Relaxed structures from a DFT study of Cd on Ga's site at the antiphase boundary on (110) in GaSb (F-43m)

They can include metastable forms, forms that only their symmetry keeps from distorting, and reference structures, such as a clean host or a free molecule. Many lattices were held, and may come from another functional. Learned potentials proposed many of the starting structures, and made any amorphous part.

A periodic cell with the fault and a point defect at one site (1 Cd, 63 Ga and 64 Sb atoms, charge -1), relaxed in r2SCAN:
128
Lattice="8.673 -6.1327 0 8.673 6.1327 0 0 0 34.7238" pbc="T T T"
Sb 8.673 4.652 1.029
Ga 6.508 -3.013 1.076
Ga 10.838 -3.014 1.076
Sb 4.328 -1.492 1.059
Sb 8.673 -1.477 1.063
Sb 13.018 -1.492 1.059
Ga 6.511 3.107 1.067
Ga 10.834 3.107 1.067
Ga 8.672 -6.097 3.206
Sb 6.518 -4.531 3.243
Sb 10.827 -4.532 3.244
Ga 8.672 0.045 3.247
Ga 4.306 0.056 3.218
Ga 13.039 0.057 3.218
Sb 6.487 1.559 3.222
Sb 10.858 1.559 3.222
Sb 8.672 4.618 5.319
Ga 6.458 -2.951 5.401
Ga 10.885 -2.951 5.4
Sb 8.672 -1.471 5.419
Sb 4.302 -1.426 5.405
Sb 13.041 -1.426 5.405
Ga 6.51 3.133 5.361
Ga 10.833 3.133 5.361
Sb 6.527 1.511 7.498
Sb 10.819 1.512 7.498
Sb 2.243 1.576 7.497
Sb 15.104 1.574 7.498
Ga 4.352 -0.008 7.685
Ga 8.674 -0.044 7.681
Ga 12.994 -0.008 7.685
Cd 8.675 6.102 7.653
Ga 8.672 -1.485 9.647
Ga 4.313 -1.461 9.653
Ga 13.031 -1.461 9.653
Ga 8.671 4.621 9.678
Sb 6.478 -3 9.845
Sb 10.866 -3 9.845
Sb 6.5 3.078 9.866
Sb 10.844 3.079 9.866
Sb 4.308 -0.075 11.936
Sb 8.674 -0.066 11.916
Sb 13.039 -0.075 11.937
Ga 6.48 1.433 11.945
Ga 10.867 1.433 11.945
Ga 2.152 1.465 11.935
Ga 15.195 1.465 11.935
Sb 8.673 6.047 11.943
Sb 6.507 -3.112 14.096
Sb 10.84 -3.113 14.096
Ga 4.326 -1.595 14.1
Ga 8.674 -1.577 14.09
Ga 13.022 -1.595 14.1
Sb 6.514 3.006 14.098
Sb 10.833 3.007 14.098
Ga 8.674 4.561 14.12
Sb 4.336 -0.053 16.268
Sb 8.674 -0.054 16.27
Sb 13.013 -0.053 16.268
Ga 2.169 1.484 16.259
Ga 6.507 1.479 16.261
Ga 10.841 1.479 16.261
Ga 15.18 1.484 16.259
Sb 8.674 6.083 16.293
Sb 6.504 -3.117 18.433
Sb 10.845 -3.117 18.433
Ga 4.336 -1.582 18.433
Ga 8.675 -1.586 18.431
Ga 13.013 -1.582 18.433
Sb 6.506 3.014 18.433
Sb 10.843 3.014 18.433
Ga 8.674 4.549 18.447
Sb 8.675 -0.05 20.602
Sb 4.338 -0.049 20.605
Sb 13.012 -0.05 20.605
Ga 2.17 1.487 20.598
Ga 6.506 1.486 20.598
Ga 10.843 1.486 20.598
Ga 15.179 1.487 20.598
Sb 8.675 6.085 20.613
Sb 6.506 -3.135 22.779
Sb 10.843 -3.135 22.779
Ga 4.337 -1.607 22.754
Ga 8.675 -1.606 22.752
Ga 13.012 -1.607 22.754
Sb 6.507 2.996 22.779
Sb 10.842 2.996 22.779
Ga 8.675 4.526 22.757
Sb 8.675 -6.103 24.859
Sb 4.338 0.029 24.86
Sb 8.675 0.029 24.859
Sb 13.012 0.029 24.86
Ga 6.506 -4.548 25.042
Ga 10.843 -4.548 25.042
Ga 6.506 1.584 25.042
Ga 10.843 1.584 25.042
Ga 6.505 -3.128 27.014
Ga 10.843 -3.128 27.014
Ga 6.506 3.004 27.013
Ga 10.843 3.004 27.013
Sb 4.337 -1.574 27.196
Sb 8.674 -1.574 27.195
Sb 13.012 -1.574 27.196
Sb 8.674 4.559 27.192
Ga 8.674 -6.068 29.294
Sb 6.506 -4.539 29.277
Sb 10.842 -4.539 29.277
Ga 4.337 0.064 29.302
Ga 8.674 0.062 29.303
Ga 13.012 0.064 29.302
Sb 6.506 1.591 29.275
Sb 10.843 1.591 29.275
Sb 8.674 4.638 31.435
Ga 6.503 -3.027 31.459
Ga 10.844 -3.027 31.459
Sb 4.336 -1.491 31.451
Sb 8.674 -1.495 31.451
Sb 13.012 -1.491 31.451
Ga 6.505 3.104 31.455
Ga 10.843 3.104 31.455
Ga 8.673 -6.088 33.597
Sb 6.506 -4.552 33.625
Sb 10.841 -4.551 33.626
Ga 4.333 0.043 33.623
Ga 8.673 0.044 33.619
Ga 13.013 0.043 33.623
Sb 6.504 1.575 33.619
Sb 10.842 1.575 33.619

A periodic cell with the fault and a point defect at one site (1 Cd, 63 Ga and 64 Sb atoms, charge -1), relaxed in r2SCAN:
128
Lattice="8.673 -6.1327 0 8.673 6.1327 0 0 0 34.7238" pbc="T T T"
Ga 10.844 -3.035 1.049
Ga 6.536 -3.012 1.054
Sb 4.357 -1.507 1.05
Sb 8.69 -1.47 1.073
Sb 12.998 -1.47 1.073
Ga 6.478 3.12 1.055
Ga 10.843 3.114 1.081
Sb 8.657 4.626 1.051
Ga 8.685 -6.093 3.207
Sb 6.537 -4.517 3.229
Ga 4.329 0.039 3.206
Ga 8.634 0.084 3.247
Ga 13.053 0.085 3.247
Sb 2.171 1.531 3.154
Sb 6.477 1.615 3.229
Sb 10.843 1.575 3.242
Cd 10.847 -2.982 5.389
Ga 6.488 -2.947 5.392
Sb 4.313 -1.452 5.413
Sb 8.598 -1.395 5.416
Sb 13.091 -1.393 5.416
Ga 10.844 3.145 5.391
Ga 6.527 3.185 5.392
Sb 8.701 4.68 5.413
Sb 6.529 -4.606 7.507
Sb 6.483 1.526 7.506
Sb 10.843 1.49 7.494
Sb 2.169 1.449 7.58
Ga 4.334 -0.066 7.706
Ga 8.637 -0.024 7.671
Ga 13.049 -0.024 7.673
Ga 8.677 6.066 7.706
Ga 8.69 -1.467 9.64
Ga 12.996 -1.468 9.64
Ga 4.367 -1.509 9.653
Ga 8.644 4.624 9.653
Sb 10.842 3.101 9.826
Sb 6.539 -3.036 9.859
Sb 10.842 -3.04 9.867
Sb 6.473 3.096 9.859
Sb 4.328 -0.078 11.919
Sb 8.677 -0.063 11.917
Sb 13.007 -0.063 11.918
Ga 6.495 1.447 11.945
Ga 15.189 1.447 11.945
Ga 10.842 1.469 11.934
Sb 8.683 6.055 11.919
Ga 2.169 1.468 11.961
Sb 6.507 -3.116 14.095
Sb 10.842 -3.114 14.116
Ga 4.336 -1.583 14.095
Ga 8.674 -1.579 14.09
Ga 13.009 -1.578 14.092
Sb 6.503 3.017 14.095
Sb 10.841 3.016 14.098
Ga 8.674 4.549 14.093
Sb 4.336 -0.05 16.268
Sb 8.671 -0.05 16.266
Sb 13.011 -0.049 16.267
Ga 2.167 1.484 16.273
Ga 6.503 1.487 16.261
Ga 10.84 1.482 16.26
Ga 15.179 1.487 16.26
Sb 8.672 6.082 16.267
Sb 6.504 -3.116 18.432
Sb 10.84 -3.115 18.438
Ga 4.336 -1.581 18.432
Ga 8.671 -1.581 18.431
Ga 13.009 -1.58 18.432
Sb 6.504 3.017 18.432
Sb 10.841 3.016 18.429
Ga 8.672 4.551 18.431
Sb 4.335 -0.048 20.603
Sb 8.672 -0.048 20.601
Sb 13.009 -0.047 20.603
Ga 2.167 1.488 20.601
Ga 6.503 1.487 20.598
Ga 10.84 1.488 20.597
Ga 15.178 1.487 20.598
Sb 8.672 6.084 20.601
Sb 6.504 -3.135 22.778
Sb 10.84 -3.134 22.777
Ga 4.336 -1.606 22.753
Ga 8.672 -1.605 22.752
Ga 13.009 -1.606 22.753
Sb 6.504 2.997 22.778
Sb 10.841 2.997 22.777
Ga 8.672 4.527 22.752
Sb 8.673 -6.104 24.857
Sb 4.336 0.029 24.858
Sb 8.673 0.03 24.858
Sb 13.01 0.029 24.859
Ga 6.505 -4.549 25.042
Ga 10.841 -4.548 25.038
Ga 6.504 1.584 25.042
Ga 10.841 1.584 25.042
Ga 6.506 -3.129 27.014
Ga 10.842 -3.127 27.006
Ga 6.504 3.004 27.013
Ga 10.842 3.003 27.015
Sb 4.337 -1.575 27.193
Sb 8.673 -1.574 27.194
Sb 13.01 -1.573 27.196
Sb 8.673 4.557 27.193
Ga 8.673 -6.071 29.301
Sb 6.507 -4.54 29.275
Sb 10.842 -4.543 29.261
Ga 4.338 0.063 29.301
Ga 8.672 0.063 29.304
Ga 13.012 0.064 29.306
Sb 6.505 1.593 29.275
Sb 10.842 1.59 29.276
Ga 10.843 -3.028 31.435
Sb 4.338 -1.496 31.447
Sb 8.674 4.637 31.447
Ga 6.509 -3.029 31.459
Sb 8.675 -1.491 31.454
Sb 13.01 -1.49 31.455
Ga 6.503 3.104 31.458
Ga 10.843 3.105 31.455
Ga 8.682 -6.095 33.62
Sb 6.515 -4.562 33.619
Sb 10.843 -4.55 33.593
Ga 4.331 0.039 33.62
Ga 8.678 0.048 33.629
Ga 13.008 0.048 33.63
Sb 6.499 1.571 33.619
Sb 10.843 1.585 33.624

A periodic cell with the fault and a point defect at one site (1 Cd, 63 Ga and 64 Sb atoms, charge -1), relaxed in r2SCAN:
128
Lattice="8.673 -6.1327 0 8.673 6.1327 0 0 0 34.7238" pbc="T T T"
Ga 6.514 3.11 1.039
Ga 10.834 3.11 1.039
Sb 8.674 4.599 0.981
Ga 6.467 -2.98 1.081
Ga 10.881 -2.979 1.08
Sb 8.674 -1.486 1.071
Sb 4.31 -1.449 1.058
Sb 13.039 -1.449 1.058
Cd 8.677 -6.087 3.24
Sb 6.437 -4.484 3.237
Sb 10.913 -4.482 3.237
Ga 4.356 0.1 3.235
Ga 8.675 0.06 3.235
Ga 12.994 0.099 3.235
Sb 6.53 1.599 3.236
Sb 10.82 1.6 3.236
Ga 6.464 -2.957 5.376
Ga 10.884 -2.957 5.377
Sb 8.674 -1.473 5.405
Sb 4.306 -1.433 5.419
Sb 13.041 -1.432 5.42
Ga 6.515 3.129 5.422
Ga 10.832 3.128 5.422
Sb 8.674 4.612 5.508
Sb 2.157 1.512 7.489
Sb 6.484 1.468 7.511
Sb 10.864 1.468 7.512
Sb 15.191 1.512 7.489
Ga 4.304 -0.055 7.692
Ga 8.674 -0.061 7.664
Ga 13.044 -0.055 7.692
Ga 8.673 6.07 7.709
Ga 4.325 -1.493 9.649
Ga 8.674 -1.478 9.642
Ga 13.023 -1.493 9.649
Ga 8.674 4.663 9.68
Sb 6.506 -3.032 9.834
Sb 10.842 -3.032 9.834
Sb 6.514 3.087 9.839
Sb 10.833 3.087 9.839
Sb 4.335 -0.072 11.916
Sb 8.674 -0.074 11.918
Sb 13.012 -0.072 11.916
Ga 2.169 1.461 11.936
Ga 6.506 1.454 11.939
Ga 10.841 1.455 11.939
Ga 15.177 1.461 11.936
Sb 8.673 6.065 11.946
Sb 6.503 -3.116 14.094
Sb 10.844 -3.116 14.094
Ga 4.335 -1.58 14.094
Ga 8.673 -1.585 14.092
Ga 13.011 -1.58 14.094
Sb 6.505 3.015 14.095
Sb 10.842 3.015 14.095
Ga 8.673 4.55 14.111
Sb 4.336 -0.051 16.267
Sb 8.673 -0.052 16.264
Sb 13.01 -0.051 16.267
Ga 2.169 1.484 16.26
Ga 6.505 1.483 16.26
Ga 10.841 1.483 16.26
Ga 15.177 1.484 16.26
Sb 8.673 6.083 16.276
Sb 6.504 -3.117 18.43
Sb 10.842 -3.117 18.43
Ga 4.336 -1.583 18.433
Ga 8.673 -1.582 18.43
Ga 13.01 -1.583 18.433
Sb 6.505 3.015 18.43
Sb 10.841 3.015 18.43
Ga 8.673 4.55 18.436
Sb 8.673 -0.05 20.6
Sb 4.336 -0.05 20.602
Sb 13.01 -0.05 20.602
Ga 2.168 1.487 20.598
Ga 6.505 1.485 20.598
Ga 10.841 1.485 20.598
Ga 15.178 1.487 20.598
Sb 8.673 6.084 20.601
Ga 8.674 4.525 22.749
Sb 6.505 -3.137 22.777
Sb 10.842 -3.137 22.777
Ga 4.336 -1.608 22.753
Ga 8.674 -1.608 22.753
Ga 13.011 -1.608 22.753
Sb 6.506 2.995 22.776
Sb 10.841 2.995 22.776
Sb 8.674 -6.104 24.849
Sb 4.337 0.027 24.856
Sb 8.674 0.027 24.858
Sb 13.011 0.027 24.857
Ga 6.505 -4.55 25.043
Ga 10.842 -4.55 25.043
Ga 6.505 1.582 25.042
Ga 10.842 1.582 25.042
Ga 6.504 -3.13 27.016
Ga 10.844 -3.13 27.016
Ga 6.505 3.003 27.013
Ga 10.843 3.003 27.013
Sb 4.337 -1.574 27.194
Sb 8.674 -1.578 27.193
Sb 13.012 -1.574 27.194
Sb 8.674 4.558 27.181
Ga 8.675 -6.069 29.282
Sb 6.507 -4.537 29.279
Sb 10.842 -4.537 29.279
Ga 4.335 0.064 29.304
Ga 8.675 0.063 29.3
Ga 13.014 0.064 29.304
Sb 6.506 1.589 29.272
Sb 10.843 1.589 29.272
Sb 4.33 -1.498 31.447
Sb 13.019 -1.498 31.447
Sb 8.674 4.645 31.421
Ga 6.509 -3.021 31.464
Ga 10.84 -3.021 31.464
Sb 8.675 -1.484 31.452
Ga 6.513 3.101 31.454
Ga 10.836 3.101 31.454
Ga 8.674 -6.101 33.6
Sb 6.52 -4.536 33.632
Sb 10.829 -4.537 33.632
Ga 8.675 0.047 33.632
Ga 4.309 0.054 33.606
Ga 13.04 0.054 33.606
Sb 6.488 1.559 33.61
Sb 10.861 1.559 33.61

A periodic cell with the fault and a point defect at one site (1 Cd, 63 Ga and 64 Sb atoms, charge -1), relaxed in r2SCAN:
128
Lattice="8.673 -6.1327 0 8.673 6.1327 0 0 0 34.7238" pbc="T T T"
Ga 6.489 -2.969 1.068
Cd 10.846 -3.02 1.08
Sb 4.314 -1.469 1.065
Sb 8.605 -1.419 1.066
Sb 13.081 -1.415 1.066
Ga 10.841 3.125 1.069
Ga 6.521 3.163 1.068
Sb 8.694 4.663 1.065
Sb 6.533 -4.522 3.244
Ga 8.631 0.082 3.221
Ga 13.049 0.083 3.224
Sb 6.474 1.611 3.244
Sb 10.84 1.574 3.233
Ga 8.677 -6.1 3.265
Ga 4.33 0.033 3.266
Sb 2.167 1.52 3.332
Ga 6.534 -2.996 5.405
Ga 10.84 -3.007 5.408
Sb 4.356 -1.495 5.432
Sb 8.685 -1.452 5.406
Sb 12.996 -1.453 5.407
Ga 6.475 3.137 5.405
Ga 10.841 3.135 5.378
Sb 8.652 4.637 5.431
Sb 2.168 1.505 7.523
Sb 6.496 1.486 7.505
Sb 10.841 1.5 7.498
Sb 15.186 1.485 7.505
Ga 4.328 -0.064 7.679
Ga 8.677 -0.058 7.67
Ga 13.006 -0.058 7.671
Ga 8.682 6.069 7.679
Ga 8.677 -1.481 9.645
Ga 13.007 -1.481 9.646
Ga 8.676 4.647 9.649
Ga 4.336 -1.485 9.65
Sb 6.509 -3.036 9.836
Sb 6.503 3.096 9.836
Sb 10.843 3.094 9.841
Sb 10.842 -3.036 9.86
Sb 4.338 -0.07 11.92
Sb 8.672 -0.069 11.916
Sb 13.014 -0.069 11.917
Ga 6.505 1.462 11.939
Ga 10.843 1.456 11.94
Ga 15.181 1.462 11.939
Sb 8.674 6.062 11.919
Ga 2.17 1.458 11.953
Sb 6.507 -3.115 14.095
Sb 10.843 -3.114 14.101
Ga 4.339 -1.58 14.096
Ga 8.674 -1.579 14.093
Ga 13.012 -1.579 14.095
Sb 6.506 3.017 14.095
Sb 10.843 3.017 14.093
Ga 8.674 4.552 14.094
Sb 4.338 -0.049 16.266
Sb 8.675 -0.048 16.264
Sb 13.012 -0.048 16.265
Ga 2.17 1.486 16.264
Ga 6.506 1.485 16.261
Ga 10.843 1.486 16.261
Ga 15.181 1.485 16.261
Sb 8.675 6.083 16.265
Sb 6.507 -3.115 18.429
Sb 10.843 -3.114 18.429
Ga 4.339 -1.581 18.433
Ga 8.675 -1.579 18.432
Ga 13.011 -1.579 18.433
Sb 6.506 3.018 18.429
Sb 10.843 3.018 18.429
Ga 8.674 4.552 18.432
Sb 4.338 -0.048 20.6
Sb 8.674 -0.046 20.6
Sb 13.012 -0.046 20.601
Ga 2.169 1.488 20.594
Ga 6.506 1.488 20.598
Ga 10.843 1.489 20.599
Ga 15.181 1.489 20.598
Sb 8.675 6.085 20.599
Sb 6.507 -3.134 22.775
Sb 10.842 -3.133 22.767
Ga 4.338 -1.606 22.753
Ga 8.674 -1.604 22.753
Ga 13.011 -1.604 22.754
Sb 6.506 2.998 22.775
Sb 10.843 2.998 22.777
Ga 8.674 4.527 22.752
Sb 8.674 -6.103 24.854
Sb 4.337 0.03 24.855
Sb 8.672 0.031 24.857
Sb 13.013 0.031 24.857
Ga 6.508 -4.546 25.043
Ga 10.842 -4.546 25.029
Ga 6.504 1.586 25.043
Ga 10.843 1.583 25.045
Ga 6.51 -3.127 27.016
Ga 10.843 -3.123 26.994
Ga 6.501 3.006 27.016
Ga 10.842 3.006 27.014
Sb 4.338 -1.576 27.189
Sb 8.676 -1.569 27.195
Sb 13.008 -1.568 27.195
Sb 8.673 4.556 27.189
Sb 10.841 -4.534 29.244
Ga 8.681 -6.073 29.3
Sb 6.515 -4.545 29.27
Ga 4.33 0.061 29.3
Ga 8.676 0.07 29.31
Ga 13.008 0.072 29.31
Sb 6.497 1.587 29.271
Sb 10.841 1.601 29.276
Ga 6.534 -3.018 31.442
Ga 10.842 -3.042 31.436
Sb 4.356 -1.512 31.436
Ga 6.475 3.115 31.442
Sb 8.654 4.62 31.436
Sb 8.689 -1.475 31.46
Sb 12.994 -1.474 31.459
Ga 10.841 3.109 31.467
Sb 2.167 1.53 33.545
Ga 8.681 -6.093 33.591
Sb 6.533 -4.52 33.618
Ga 4.327 0.04 33.59
Ga 8.634 0.083 33.634
Ga 13.048 0.084 33.633
Sb 6.476 1.611 33.617
Sb 10.841 1.576 33.629
